Relaxed structures from a DFT study of B on C's site at the Si core of the basal 90° Shockley partial in SiC (P63mc)

They can include metastable forms and reference structures, such as a clean host or a free molecule. Learned potentials proposed many of the starting structures, and made any amorphous part.

The defect in the dipole's cell (BC447Si448, charge -1), relaxed in r2SCAN:
896
Lattice="19.5527 -20.1928 -1.5565 17.7566 20.1928 1.5522 0 0 12.3107" pbc="T T T"
C 8.891 -5.503 -0.064
C 17.578 -17.965 -0.016
Si 19.368 -17.343 -0.011
C 19.455 -15.449 -0.011
Si 15.937 -14.796 -0.012
Si 21.242 -14.824 -0.012
C 15.971 -12.904 -0.012
C 21.284 -12.922 -0.014
Si 14.206 -12.274 -0.012
Si 19.512 -12.288 -0.013
Si 24.853 -12.31 -0.021
C 14.206 -10.4 -0.013
C 19.522 -10.395 -0.012
C 24.866 -10.401 -0.015
Si 12.43 -9.79 -0.014
Si 17.744 -9.764 -0.011
Si 23.084 -9.756 -0.013
Si 28.434 -9.763 -0.017
C 12.413 -7.915 -0.019
C 17.722 -7.872 -0.011
C 23.076 -7.847 -0.01
C 28.444 -7.839 -0.01
Si 8.884 -7.352 -0.036
Si 14.173 -7.282 -0.012
Si 19.492 -7.239 -0.01
Si 24.859 -7.199 -0.01
Si 30.237 -7.211 -0.016
C 14.131 -5.404 -0.009
C 19.438 -5.35 -0.008
C 24.829 -5.294 -0.004
C 30.266 -5.302 -0.019
Si 10.646 -4.886 -0.02
Si 5.409 -4.812 -0.022
Si 15.876 -4.747 -0.007
Si 21.205 -4.703 -0.009
Si 32.081 -4.691 -0.012
Si 26.622 -4.627 0.034
C 10.654 -3.055 -0.01
C 5.492 -2.925 -0.02
C 15.774 -2.856 0.001
C 21.088 -2.809 -0.011
C 32.167 -2.785 -0.017
Si 13.99 -2.254 0.003
Si 3.791 -2.238 0.01
Si 19.27 -2.196 -0.005
Si 24.666 -2.099 0.006
Si 30.37 -2.114 -0.039
C 13.784 -0.366 0.027
C 19.052 -0.311 -0.001
C 36.012 -0.304 -0.007
C 26.572 -2.718 0.1
C 4.056 -0.345 0.07
Si 5.932 0.243 0.121
Si 11.991 0.228 0.07
Si 27.193 0.544 0.403
Si 9.406 0.204 1.2
C 8.073 -3.027 1.361
Si 25.082 0.54 1.414
C 8.968 2.095 1.412
C 20.232 -17.98 1.531
C 22.12 -15.466 1.528
C 16.807 -15.432 1.526
Si 23.919 -14.851 1.521
Si 18.584 -14.808 1.526
C 13.326 -12.88 1.528
C 18.624 -12.912 1.526
C 23.954 -12.94 1.52
Si 16.857 -12.281 1.526
Si 22.179 -12.295 1.525
C 11.55 -10.408 1.526
C 16.861 -10.397 1.526
C 22.191 -10.395 1.526
C 27.54 -10.412 1.522
Si 9.773 -9.806 1.523
Si 15.085 -9.775 1.526
Si 20.41 -9.761 1.527
Si 25.761 -9.755 1.524
C 9.766 -7.94 1.51
C 15.064 -7.892 1.525
C 20.393 -7.861 1.529
C 25.763 -7.836 1.529
Si 11.531 -7.324 1.525
Si 16.826 -7.255 1.528
Si 22.17 -7.223 1.529
Si 27.552 -7.191 1.535
C 6.258 -5.455 1.515
C 11.51 -5.463 1.528
C 16.774 -5.37 1.531
C 22.121 -5.33 1.531
C 27.562 -5.28 1.549
Si 8.03 -4.876 1.456
Si 13.243 -4.786 1.529
Si 18.529 -4.724 1.531
Si 23.897 -4.67 1.53
Si 29.385 -4.658 1.529
C 2.89 -2.87 1.54
C 13.168 -2.896 1.541
C 18.413 -2.832 1.534
C 23.78 -2.778 1.531
C 29.457 -2.762 1.529
Si 6.374 -2.358 1.525
Si 11.397 -2.311 1.525
Si 16.612 -2.216 1.541
Si 21.944 -2.171 1.532
Si 33.116 -2.173 1.525
C 1.346 -0.317 1.549
C 21.68 -0.29 1.536
C 33.356 -0.28 1.496
Si 19.89 0.328 1.543
Si 35.157 0.336 1.521
Si 29.917 0.39 1.525
C 3.353 2.194 1.55
C 14.381 2.178 1.549
C 19.721 2.222 1.543
Si 5.181 2.796 1.543
Si 10.753 2.757 1.514
Si 16.154 2.821 1.545
Si 21.468 2.866 1.541
Si 31.854 2.892 1.543
C 5.249 4.696 1.534
C 10.688 4.659 1.53
C 16.067 4.712 1.542
C 21.394 4.753 1.546
C 31.921 4.781 1.543
Si 7.056 5.307 1.507
Si 12.47 5.315 1.538
Si 17.839 5.355 1.542
Si 28.423 5.46 1.548
C 7.078 7.228 1.525
C 12.444 7.225 1.54
C 17.798 7.251 1.543
C 23.117 7.287 1.548
C 28.426 7.327 1.543
Si 10.655 7.853 1.537
Si 16.014 7.869 1.542
Si 21.342 7.888 1.544
Si 26.65 7.917 1.548
C 10.659 9.768 1.541
C 16.008 9.764 1.543
C 21.329 9.767 1.542
C 26.644 9.78 1.538
Si 14.23 10.401 1.543
Si 19.558 10.397 1.543
Si 24.868 10.384 1.54
C 14.253 12.306 1.546
C 19.573 12.288 1.543
C 24.867 12.253 1.534
Si 16.041 12.929 1.545
Si 21.348 12.899 1.541
C 16.098 14.823 1.548
C 21.39 14.782 1.542
Si 17.892 15.45 1.548
Si 27.66 -2.088 1.602
C 11.155 -0.421 1.591
C 16.39 -0.33 1.558
Si 3.152 0.302 1.566
Si 14.571 0.285 1.582
C 30.083 2.289 1.56
C 24.904 2.398 1.556
Si 26.658 2.998 1.607
C 26.66 4.858 1.581
Si 23.147 5.407 1.552
C 18.007 17.346 1.554
Si 16.256 17.994 1.551
C 6.746 -0.522 1.757
C 28.161 -0.24 1.789
C 8.278 -0.527 2.47
Si 8.809 -2.357 2.905
Si 8.884 -7.339 3.045
C 8.879 -5.478 3.019
Si 10.619 -4.831 3.048
Si 24.682 -2.115 3.042
C 24.395 -0.233 3.008
C 30.822 -0.246 3.016
Si 7.942 2.719 2.97
C 7.954 4.641 3.025
C 17.577 -17.964 3.064
Si 19.366 -17.341 3.068
C 19.453 -15.448 3.066
Si 15.949 -14.781 3.066
Si 21.241 -14.823 3.065
C 15.978 -12.896 3.066
C 21.283 -12.921 3.064
Si 14.208 -12.277 3.068
Si 19.511 -12.287 3.065
Si 24.855 -12.312 3.057
C 14.208 -10.403 3.066
C 19.521 -10.395 3.066
C 24.867 -10.401 3.063
Si 12.433 -9.794 3.064
Si 17.743 -9.766 3.066
Si 23.085 -9.755 3.065
Si 28.434 -9.762 3.064
C 12.419 -7.924 3.059
C 17.721 -7.873 3.067
C 23.078 -7.846 3.067
C 28.445 -7.837 3.074
Si 14.175 -7.283 3.063
Si 19.491 -7.24 3.068
Si 24.861 -7.198 3.067
Si 30.236 -7.207 3.074
C 14.134 -5.405 3.064
C 19.436 -5.351 3.071
C 24.833 -5.29 3.068
C 30.265 -5.291 3.083
Si 5.41 -4.817 3.064
Si 15.876 -4.745 3.07
Si 21.203 -4.705 3.07
Si 32.088 -4.696 3.073
Si 26.625 -4.619 3.073
C 5.497 -2.939 3.072
C 10.576 -2.936 3.055
C 15.771 -2.852 3.078
C 21.081 -2.814 3.071
C 32.185 -2.802 3.077
C 26.571 -2.689 3.078
Si 3.786 -2.248 3.079
Si 13.981 -2.247 3.085
Si 19.266 -2.198 3.074
Si 30.411 -2.109 3.066
C 13.698 -0.366 3.139
C 3.974 -0.35 3.108
C 19.04 -0.314 3.075
C 36.003 -0.302 3.072
Si 5.766 0.24 3.145
Si 0.503 0.321 3.091
Si 17.246 0.311 3.087
Si 22.55 0.36 3.051
Si 32.562 0.36 3.051
C 6.068 2.131 3.066
C 11.662 2.119 3.085
C 17.068 2.205 3.082
C 22.35 2.25 3.084
C 32.712 2.256 3.076
Si 2.486 2.83 3.091
Si 13.453 2.782 3.089
Si 18.825 2.844 3.08
Si 24.067 2.933 3.102
Si 34.484 2.87 3.075
Si 29.275 2.998 3.094
C 13.377 4.68 3.08
C 18.739 4.732 3.081
C 24.026 4.808 3.104
C 29.299 4.854 3.083
Si 9.759 5.278 3.064
Si 15.158 5.335 3.082
Si 20.5 5.375 3.083
Si 31.069 5.436 3.081
Si 25.779 5.451 3.109
C 9.758 7.206 3.074
C 15.122 7.238 3.081
C 20.462 7.265 3.083
C 25.767 7.319 3.093
Si 7.978 7.862 3.068
Si 13.334 7.859 3.081
Si 18.683 7.878 3.081
Si 23.993 7.907 3.087
Si 29.31 7.919 3.082
C 13.333 9.765 3.082
C 18.672 9.766 3.081
C 23.983 9.774 3.08
Si 11.554 10.417 3.081
Si 16.899 10.399 3.082
Si 22.211 10.392 3.081
C 11.571 12.338 3.085
C 16.92 12.297 3.083
C 22.217 12.273 3.079
Si 18.7 12.918 3.083
Si 23.991 12.869 3.073
Si 13.367 12.95 3.083
C 13.415 14.849 3.084
C 18.755 14.808 3.085
Si 20.54 15.428 3.083
Si 15.222 15.467 3.086
C 15.33 17.366 3.088
Si 18.912 17.979 3.093
Si 11.821 0.219 3.186
C 27.526 2.381 3.155
Si 27.878 0.566 3.465
Si 8.34 0.213 4.292
C 8.058 -3.006 4.495
Si 29.975 0.542 4.481
C 8.796 2.081 4.502
C 20.231 -17.978 4.606
Si 22.036 -17.359 4.609
C 22.119 -15.464 4.602
C 16.806 -15.434 4.605
Si 18.583 -14.809 4.606
Si 23.919 -14.849 4.596
C 13.323 -12.887 4.607
C 18.624 -12.912 4.605
C 23.954 -12.939 4.596
Si 16.857 -12.281 4.606
Si 22.178 -12.295 4.601
C 11.551 -10.407 4.603
C 16.861 -10.396 4.606
C 22.192 -10.395 4.604
C 27.539 -10.413 4.598
Si 9.774 -9.807 4.598
Si 15.085 -9.773 4.604
Si 20.41 -9.76 4.605
Si 25.761 -9.754 4.602
C 9.767 -7.942 4.583
C 15.063 -7.889 4.604
C 20.394 -7.86 4.606
C 25.762 -7.832 4.607
Si 11.53 -7.322 4.589
Si 16.825 -7.255 4.606
Si 22.172 -7.221 4.607
Si 27.547 -7.179 4.611
C 6.258 -5.461 4.596
C 11.509 -5.457 4.581
C 16.773 -5.37 4.609
C 22.127 -5.325 4.608
C 27.538 -5.247 4.623
Si 8.022 -4.867 4.555
Si 13.25 -4.797 4.603
Si 18.528 -4.725 4.61
Si 23.907 -4.666 4.606
Si 29.341 -4.603 4.607
C 2.893 -2.865 4.62
C 13.183 -2.917 4.613
C 18.411 -2.833 4.613
C 23.809 -2.765 4.6
C 29.34 -2.629 4.604
Si 11.416 -2.364 4.625
Si 6.377 -2.299 4.608
Si 16.613 -2.216 4.617
Si 21.952 -2.17 4.604
Si 33.13 -2.174 4.607
C 1.361 -0.317 4.639
C 16.402 -0.331 4.624
C 21.687 -0.291 4.584
C 33.369 -0.282 4.603
Si 14.595 0.287 4.64
Si 19.89 0.328 4.604
Si 35.161 0.336 4.615
Si 25.11 0.389 4.601
C 3.368 2.188 4.633
C 14.397 2.18 4.623
C 19.717 2.221 4.618
C 24.954 2.29 4.634
C 30.145 2.395 4.623
Si 10.683 2.684 4.598
Si 5.201 2.782 4.626
Si 16.161 2.824 4.621
Si 21.462 2.865 4.619
Si 31.892 2.937 4.618
C 10.655 4.618 4.609
C 5.256 4.686 4.614
C 16.071 4.714 4.619
C 21.39 4.753 4.622
C 26.659 4.841 4.65
C 31.942 4.811 4.619
Si 7.063 5.294 4.587
Si 12.453 5.295 4.615
Si 17.841 5.357 4.62
Si 23.139 5.419 4.629
Si 28.424 5.448 4.631
C 7.08 7.22 4.603
C 12.436 7.214 4.617
C 17.799 7.252 4.62
C 23.112 7.295 4.625
C 28.425 7.319 4.623
Si 10.653 7.853 4.614
Si 16.015 7.87 4.619
Si 21.339 7.892 4.622
Si 26.65 7.918 4.627
C 10.659 9.769 4.618
C 16.008 9.765 4.62
C 21.327 9.77 4.62
C 26.644 9.779 4.616
Si 14.231 10.404 4.62
Si 19.557 10.397 4.62
Si 24.869 10.387 4.617
C 14.253 12.31 4.621
C 19.572 12.288 4.621
C 24.868 12.258 4.611
Si 16.041 12.93 4.622
Si 21.347 12.899 4.619
C 16.098 14.824 4.624
C 21.39 14.78 4.62
Si 17.892 15.451 4.625
C 18.006 17.349 4.631
Si 16.254 17.995 4.628
Si 27.375 -2.06 4.671
C 6.594 -0.402 4.687
Si 3.179 0.298 4.665
Si 26.666 2.977 4.676
C 11.025 -0.534 4.835
C 26.881 -0.23 4.8
C 9.483 -0.555 5.512
Si 8.975 -2.386 5.969
C 17.58 -17.965 6.141
Si 19.369 -17.342 6.146
C 19.455 -15.449 6.144
Si 15.938 -14.795 6.143
Si 21.243 -14.824 6.143
C 15.971 -12.904 6.143
C 21.284 -12.921 6.141
Si 14.206 -12.274 6.143
Si 19.512 -12.287 6.143
Si 24.853 -12.31 6.134
C 14.206 -10.399 6.142
C 19.522 -10.395 6.143
C 24.866 -10.4 6.14
Si 12.43 -9.789 6.141
Si 17.743 -9.764 6.144
Si 23.085 -9.755 6.143
Si 28.434 -9.763 6.137
C 12.413 -7.915 6.136
C 17.722 -7.872 6.145
C 23.077 -7.846 6.145
C 28.445 -7.838 6.143
Si 8.884 -7.352 6.12
Si 14.173 -7.282 6.143
Si 19.492 -7.239 6.146
Si 24.86 -7.197 6.147
Si 30.236 -7.207 6.136
C 8.891 -5.503 6.091
C 14.131 -5.404 6.146
C 19.438 -5.35 6.148
C 30.265 -5.292 6.131
Si 10.646 -4.886 6.136
Si 5.409 -4.812 6.133
Si 15.876 -4.747 6.149
Si 21.204 -4.704 6.147
Si 32.084 -4.69 6.142
C 10.654 -3.055 6.146
C 5.492 -2.925 6.136
C 21.086 -2.81 6.146
C 32.17 -2.787 6.136
Si 30.38 -2.106 6.125
C 24.232 -0.258 6.108
C 36.015 -0.304 6.148
C 30.665 -0.217 6.077
Si 22.488 0.351 6.133
Si 32.503 0.369 6.122
C 11.689 2.121 6.141
Si 7.952 2.722 6.089
C 7.958 4.644 6.124
Si 9.759 5.282 6.143
Si 7.978 7.862 6.145
C 24.831 -5.288 6.152
Si 26.622 -4.619 6.184
C 15.774 -2.856 6.156
C 26.565 -2.689 6.241
Si 13.99 -2.254 6.158
Si 3.791 -2.238 6.165
Si 19.268 -2.196 6.151
Si 24.643 -2.113 6.17
C 13.784 -0.366 6.182
C 4.055 -0.345 6.225
C 19.05 -0.312 6.153
Si 11.991 0.228 6.225
Si 0.499 0.322 6.166
Si 17.24 0.311 6.166
C 6.099 2.14 6.182
C 17.066 2.204 6.163
C 22.343 2.248 6.153
C 32.703 2.257 6.154
C 27.51 2.361 6.224
Si 13.465 2.794 6.152
Si 18.825 2.841 6.16
Si 24.065 2.936 6.158
Si 29.266 2.946 6.176
Si 34.481 2.867 6.157
C 13.382 4.687 6.155
C 18.739 4.73 6.16
C 24.025 4.808 6.159
C 29.293 4.823 6.169
Si 15.161 5.338 6.156
Si 20.5 5.373 6.162
Si 25.78 5.45 6.18
Si 31.062 5.425 6.16
C 9.759 7.208 6.151
C 15.124 7.239 6.157
C 20.462 7.264 6.161
C 25.767 7.318 6.166
Si 13.335 7.858 6.155
Si 18.683 7.878 6.16
Si 23.993 7.906 6.163
Si 29.31 7.921 6.16
C 13.335 9.763 6.157
C 18.672 9.766 6.16
C 23.983 9.774 6.157
Si 11.556 10.413 6.157
Si 16.899 10.399 6.159
Si 22.211 10.392 6.158
C 11.577 12.329 6.161
C 16.92 12.297 6.161
C 22.217 12.272 6.157
Si 13.37 12.948 6.162
Si 18.7 12.919 6.16
Si 23.992 12.867 6.152
C 13.421 14.846 6.165
C 18.755 14.809 6.163
Si 20.54 15.431 6.162
Si 15.226 15.466 6.164
C 15.339 17.363 6.167
Si 18.914 17.98 6.173
Si 5.932 0.243 6.277
Si 27.165 0.541 6.517
Si 9.406 0.204 7.356
C 8.073 -3.027 7.517
Si 8.03 -4.876 7.612
Si 25.076 0.537 7.572
C 8.967 2.095 7.567
C 20.232 -17.98 7.688
C 22.12 -15.466 7.683
C 16.806 -15.432 7.682
Si 23.919 -14.851 7.676
Si 18.583 -14.809 7.682
C 13.329 -12.878 7.683
C 18.624 -12.912 7.681
C 23.954 -12.94 7.675
Si 16.857 -12.281 7.681
Si 22.179 -12.295 7.68
C 11.55 -10.408 7.681
C 16.861 -10.397 7.681
C 22.191 -10.395 7.681
C 27.54 -10.412 7.676
Si 9.773 -9.806 7.679
Si 15.085 -9.775 7.682
Si 20.409 -9.761 7.683
Si 25.761 -9.755 7.679
C 9.766 -7.941 7.666
C 15.064 -7.892 7.68
C 20.392 -7.862 7.684
C 25.763 -7.836 7.684
Si 11.531 -7.324 7.681
Si 16.826 -7.255 7.684
Si 22.169 -7.224 7.685
Si 27.552 -7.192 7.686
C 6.258 -5.455 7.67
C 11.51 -5.463 7.684
C 16.774 -5.37 7.687
C 22.12 -5.33 7.687
C 27.562 -5.281 7.695
Si 13.243 -4.786 7.684
Si 18.529 -4.724 7.687
Si 23.896 -4.672 7.691
Si 29.387 -4.661 7.686
C 2.89 -2.87 7.696
C 13.168 -2.896 7.696
C 18.413 -2.832 7.69
C 23.778 -2.78 7.695
C 29.461 -2.766 7.684
Si 6.373 -2.358 7.68
Si 11.397 -2.311 7.68
Si 16.612 -2.216 7.697
Si 21.943 -2.172 7.69
Si 33.12 -2.175 7.681
C 11.155 -0.421 7.747
C 1.346 -0.317 7.705
C 16.39 -0.331 7.714
C 21.682 -0.291 7.685
C 33.366 -0.282 7.655
Si 3.152 0.302 7.722
Si 14.571 0.285 7.738
Si 19.891 0.328 7.695
Si 35.162 0.336 7.679
Si 29.931 0.389 7.675
C 3.353 2.194 7.705
C 14.381 2.178 7.705
C 19.722 2.222 7.697
C 30.086 2.287 7.711
C 24.909 2.394 7.708
Si 5.181 2.796 7.698
Si 10.753 2.757 7.669
Si 16.154 2.821 7.701
Si 21.469 2.865 7.697
Si 31.856 2.892 7.698
C 5.249 4.696 7.69
C 10.688 4.659 7.685
C 16.067 4.712 7.697
C 21.394 4.752 7.701
C 31.922 4.781 7.698
C 26.661 4.862 7.724
Si 7.056 5.307 7.663
Si 12.47 5.315 7.694
Si 17.838 5.355 7.698
Si 23.147 5.406 7.707
Si 28.426 5.461 7.704
C 7.078 7.228 7.681
C 12.444 7.225 7.695
C 17.798 7.251 7.698
C 23.117 7.287 7.702
C 28.426 7.328 7.697
Si 10.655 7.852 7.691
Si 16.014 7.869 7.698
Si 21.342 7.888 7.7
Si 26.65 7.917 7.704
C 10.659 9.768 7.695
C 16.008 9.764 7.698
C 21.329 9.767 7.697
C 26.644 9.78 7.693
Si 14.23 10.401 7.698
Si 19.558 10.397 7.698
Si 24.868 10.385 7.695
C 14.254 12.306 7.7
C 19.573 12.288 7.699
C 24.867 12.253 7.69
Si 16.041 12.929 7.7
Si 21.348 12.9 7.697
C 16.099 14.823 7.702
C 21.39 14.782 7.697
Si 17.893 15.45 7.703
C 18.008 17.346 7.709
Si 16.258 17.994 7.706
Si 27.663 -2.094 7.757
C 28.175 -0.243 7.838
Si 26.66 3.006 7.754
C 6.746 -0.522 7.913
C 8.278 -0.527 8.626
Si 8.809 -2.357 9.06
Si 7.941 2.719 9.126
C 17.574 -17.965 9.22
Si 19.364 -17.342 9.224
C 19.452 -15.448 9.221
Si 15.948 -14.782 9.221
Si 21.24 -14.823 9.22
C 15.978 -12.896 9.222
C 21.282 -12.921 9.219
Si 14.209 -12.276 9.223
Si 19.511 -12.288 9.221
Si 24.855 -12.312 9.212
C 14.208 -10.402 9.222
C 19.521 -10.396 9.222
C 24.867 -10.402 9.218
Si 12.433 -9.794 9.219
Si 17.742 -9.766 9.222
Si 23.085 -9.756 9.22
Si 28.434 -9.763 9.218
C 12.419 -7.925 9.214
C 17.721 -7.873 9.223
C 23.077 -7.848 9.223
C 28.444 -7.838 9.227
Si 8.884 -7.34 9.2
Si 14.175 -7.283 9.218
Si 19.491 -7.24 9.223
Si 24.86 -7.2 9.224
Si 30.237 -7.212 9.227
C 8.879 -5.479 9.174
C 14.134 -5.405 9.219
C 19.436 -5.351 9.226
C 24.832 -5.297 9.224
C 30.27 -5.304 9.233
Si 5.41 -4.817 9.219
Si 10.619 -4.831 9.204
Si 15.876 -4.745 9.226
Si 21.203 -4.705 9.226
Si 32.091 -4.702 9.226
Si 26.625 -4.63 9.222
C 5.497 -2.94 9.227
C 10.576 -2.936 9.211
C 15.771 -2.852 9.233
C 21.082 -2.814 9.228
C 32.192 -2.81 9.229
C 26.579 -2.721 9.214
Si 3.786 -2.248 9.235
Si 13.981 -2.247 9.24
Si 19.268 -2.197 9.23
Si 24.699 -2.108 9.207
Si 30.417 -2.126 9.225
C 19.043 -0.314 9.229
C 30.824 -0.263 9.166
C 36.003 -0.302 9.23
C 24.379 -0.231 9.153
Si 0.503 0.321 9.248
Si 17.247 0.311 9.242
Si 22.552 0.358 9.204
Si 32.558 0.355 9.207
C 6.068 2.131 9.221
C 11.662 2.119 9.241
C 17.069 2.205 9.237
C 22.35 2.249 9.237
C 32.708 2.253 9.232
Si 2.486 2.83 9.247
Si 13.454 2.782 9.244
Si 18.825 2.843 9.235
Si 34.481 2.869 9.231
Si 29.273 3.001 9.244
C 7.954 4.641 9.18
C 13.377 4.68 9.235
C 18.74 4.731 9.236
C 29.305 4.86 9.236
Si 9.759 5.278 9.219
Si 15.158 5.335 9.237
Si 20.501 5.374 9.238
Si 31.07 5.439 9.237
C 9.758 7.206 9.229
C 15.122 7.238 9.237
C 20.462 7.264 9.238
C 25.769 7.316 9.247
Si 7.978 7.862 9.223
Si 13.334 7.859 9.236
Si 18.684 7.878 9.237
Si 23.994 7.905 9.241
Si 29.311 7.919 9.238
C 13.333 9.764 9.237
C 18.672 9.766 9.237
C 23.983 9.773 9.235
Si 11.554 10.416 9.234
Si 16.899 10.399 9.237
Si 22.212 10.391 9.236
C 11.572 12.336 9.236
C 16.92 12.297 9.239
C 22.217 12.272 9.235
Si 13.368 12.949 9.237
Si 18.7 12.918 9.238
Si 23.991 12.869 9.228
C 13.416 14.847 9.237
C 18.755 14.808 9.241
Si 20.54 15.428 9.239
Si 15.224 15.466 9.24
C 15.334 17.364 9.241
Si 18.912 17.979 9.249
C 13.699 -0.366 9.295
C 3.974 -0.35 9.264
Si 5.766 0.24 9.3
Si 11.821 0.219 9.342
C 27.529 2.416 9.282
Si 24.07 2.933 9.261
C 24.027 4.809 9.255
Si 25.783 5.446 9.265
Si 27.865 0.588 9.524
Si 8.34 0.213 10.448
Si 29.942 0.548 10.601
C 9.767 -7.943 10.739
Si 11.53 -7.322 10.744
C 11.508 -5.457 10.737
Si 8.022 -4.867 10.71
C 8.058 -3.006 10.65
C 21.688 -0.29 10.739
C 8.796 2.081 10.657
Si 7.063 5.294 10.742
C 20.23 -17.979 10.761
Si 22.036 -17.359 10.765
C 22.119 -15.465 10.758
C 16.804 -15.435 10.761
Si 18.582 -14.81 10.761
Si 23.919 -14.85 10.751
C 13.324 -12.886 10.762
C 18.623 -12.913 10.761
C 23.953 -12.94 10.751
Si 16.857 -12.281 10.761
Si 22.178 -12.295 10.757
C 11.551 -10.408 10.758
C 16.861 -10.396 10.762
C 22.191 -10.396 10.759
C 27.54 -10.414 10.754
Si 9.774 -9.807 10.754
Si 15.085 -9.773 10.76
Si 20.41 -9.76 10.76
Si 25.761 -9.755 10.757
C 15.064 -7.889 10.759
C 20.394 -7.859 10.762
C 25.762 -7.836 10.762
Si 16.826 -7.255 10.761
Si 22.173 -7.22 10.762
Si 27.546 -7.181 10.767
C 6.258 -5.461 10.752
C 16.773 -5.37 10.764
C 22.128 -5.324 10.764
C 27.539 -5.257 10.778
Si 13.25 -4.797 10.758
Si 18.529 -4.724 10.765
Si 23.91 -4.664 10.762
Si 29.351 -4.621 10.761
C 2.893 -2.865 10.775
C 13.183 -2.917 10.768
C 18.412 -2.832 10.769
C 23.816 -2.762 10.756
C 29.367 -2.68 10.752
Si 11.416 -2.364 10.781
Si 6.377 -2.299 10.763
Si 16.614 -2.216 10.772
Si 21.959 -2.168 10.76
Si 33.127 -2.177 10.763
Si 27.412 -2.105 10.817
C 6.594 -0.402 10.842
C 1.361 -0.317 10.795
C 16.404 -0.33 10.779
C 33.36 -0.285 10.762
Si 3.179 0.298 10.821
Si 14.596 0.287 10.795
Si 19.893 0.328 10.759
Si 35.155 0.336 10.772
Si 25.121 0.389 10.76
C 3.368 2.188 10.789
C 14.397 2.18 10.778
C 19.718 2.222 10.773
C 24.946 2.302 10.789
C 30.134 2.398 10.779
Si 10.683 2.684 10.753
Si 5.201 2.782 10.782
Si 16.162 2.824 10.776
Si 21.463 2.865 10.774
Si 31.883 2.935 10.773
Si 26.668 2.96 10.83
C 10.655 4.618 10.764
C 5.256 4.686 10.77
C 16.072 4.714 10.775
C 21.392 4.754 10.777
C 26.663 4.835 10.805
C 31.942 4.811 10.773
Si 12.453 5.295 10.771
Si 17.841 5.356 10.775
Si 23.141 5.418 10.783
Si 28.425 5.447 10.785
C 7.08 7.22 10.758
C 12.436 7.214 10.772
C 17.799 7.252 10.776
C 23.113 7.295 10.78
C 28.426 7.319 10.778
Si 10.653 7.853 10.769
Si 16.015 7.87 10.775
Si 21.34 7.891 10.777
Si 26.652 7.915 10.782
C 10.659 9.769 10.772
C 16.008 9.765 10.775
C 21.327 9.769 10.775
C 26.644 9.777 10.771
Si 14.231 10.403 10.775
Si 19.557 10.397 10.776
Si 24.869 10.386 10.772
C 14.253 12.309 10.777
C 19.572 12.287 10.777
C 24.868 12.257 10.767
Si 16.041 12.93 10.777
Si 21.347 12.898 10.775
C 16.097 14.824 10.779
C 21.39 14.78 10.776
Si 17.892 15.451 10.78
C 18.006 17.349 10.786
Si 16.254 17.994 10.784
C 11.025 -0.534 10.991
B 26.939 -0.251 10.961
C 9.483 -0.555 11.667
Si 8.975 -2.386 12.125
C 30.621 -0.217 12.221
Si 7.953 2.722 12.245
C 24.218 -0.25 12.278
Si 0.498 0.322 12.321
Si 17.241 0.311 12.321
Si 22.488 0.352 12.293
Si 32.48 0.368 12.274
C 6.099 2.14 12.338
C 11.689 2.12 12.296
C 17.066 2.204 12.318
C 22.34 2.25 12.31
C 32.695 2.255 12.309
Si 13.466 2.794 12.308
Si 18.825 2.841 12.315
Si 24.064 2.937 12.31
Si 34.476 2.866 12.312
Si 29.26 2.952 12.335
C 7.958 4.644 12.28
C 13.382 4.687 12.31
C 18.74 4.73 12.315
C 24.025 4.811 12.317
C 29.295 4.828 12.325
Si 9.759 5.282 12.299
Si 15.161 5.338 12.312
Si 20.502 5.373 12.316
Si 25.783 5.442 12.337
Si 31.062 5.426 12.314
C 9.759 7.208 12.306
C 15.124 7.239 12.313
C 20.463 7.264 12.316
C 25.769 7.314 12.323
Si 7.978 7.862 12.301
Si 13.335 7.858 12.31
Si 18.684 7.878 12.315
Si 23.994 7.904 12.319
Si 29.31 7.92 12.315
C 13.335 9.762 12.312
C 18.672 9.766 12.315
C 23.984 9.773 12.312
Si 11.556 10.412 12.313
Si 16.899 10.399 12.315
Si 22.212 10.391 12.313
C 11.577 12.326 12.317
C 16.919 12.297 12.316
C 22.218 12.271 12.312
Si 13.37 12.946 12.318
Si 18.7 12.919 12.316
Si 23.992 12.866 12.307
C 13.42 14.844 12.322
C 18.755 14.809 12.318
Si 20.54 15.431 12.317
Si 15.225 15.465 12.32
C 15.338 17.363 12.323
Si 18.914 17.98 12.329
C 27.511 2.383 12.403
